Relaxed structures: CoAl(110) on ZrO2(110) (polar orthorhombic hafnia structure)

The metal film is strained to fit the substrate, and the learned potential PET-MAD placed it. DFT then relaxed the substrate's upper half and the film's two nearest planes, with the rest of the film rigid.

The substrate's slab alone (24 O and 12 Zr atoms), relaxed in r2SCAN+rVV10:
36
Lattice="0 5.0843 0 -7.3076 0 0 0 0 28.2918" pbc="T T F"
O -2.486 1.207 5.5
O -6.895 3.432 5.522
O -2.376 3.839 5.686
Zr -4.077 0.017 5.941
O -5.995 0.846 6.035
Zr -0.707 5.009 5.969
O -4.48 3.279 6.818
Zr -2.503 2.534 7.251
Zr -6.332 2.565 7.267
O -0.806 1.271 7.598
O -3.681 0.742 7.717
O -0.748 3.832 7.718
O -5.965 1.263 9.092
O -3.103 3.255 9.13
O -5.863 3.813 9.201
Zr -0.378 0.022 9.422
Zr -4.197 5.067 9.591
O -2.206 0.711 10.001
O -0.691 3.253 10.467
Zr -6.017 2.525 10.867
Zr -2.528 2.566 11.035
O -7.113 0.713 11.326
O -4.351 1.271 11.256
O -4.25 3.806 11.364
O -2.158 1.292 12.739
O -6.529 3.287 12.742
O -2.101 3.815 12.859
Zr -3.882 0.025 13.191
Zr -0.403 5.077 13.206
O -5.734 0.74 13.638
O -4.218 3.392 14.424
Zr -2.199 2.47 14.488
Zr -6.135 2.56 14.518
O -0.53 1.299 14.771
O -3.321 0.894 14.935
O -0.42 3.751 14.958

The strained film alone (12 Al and 12 Co atoms), relaxed in r2SCAN+rVV10:
24
Lattice="0 5.0843 0 -7.3076 0 0 0 0 28.2918" pbc="T T F"
Al -0.753 1.546 17.266
Al -5.625 3.241 17.266
Al -3.189 4.936 17.266
Co -5.624 0.696 17.386
Co -3.188 2.391 17.386
Co -0.752 4.086 17.386
Al -4.407 1.545 19.241
Al -1.972 3.239 19.241
Al -6.843 4.934 19.241
Co -1.972 0.697 19.278
Co -6.843 2.392 19.278
Co -4.407 4.087 19.278
Co -5.625 0.696 21.192
Al -0.754 1.544 21.192
Co -3.189 2.391 21.192
Al -5.625 3.238 21.192
Co -0.754 4.086 21.192
Al -3.189 4.933 21.192
Co -1.972 0.696 23.185
Al -4.407 1.544 23.185
Co -6.843 2.391 23.185
Al -1.972 3.238 23.185
Co -4.407 4.086 23.185
Al -6.843 4.933 23.185
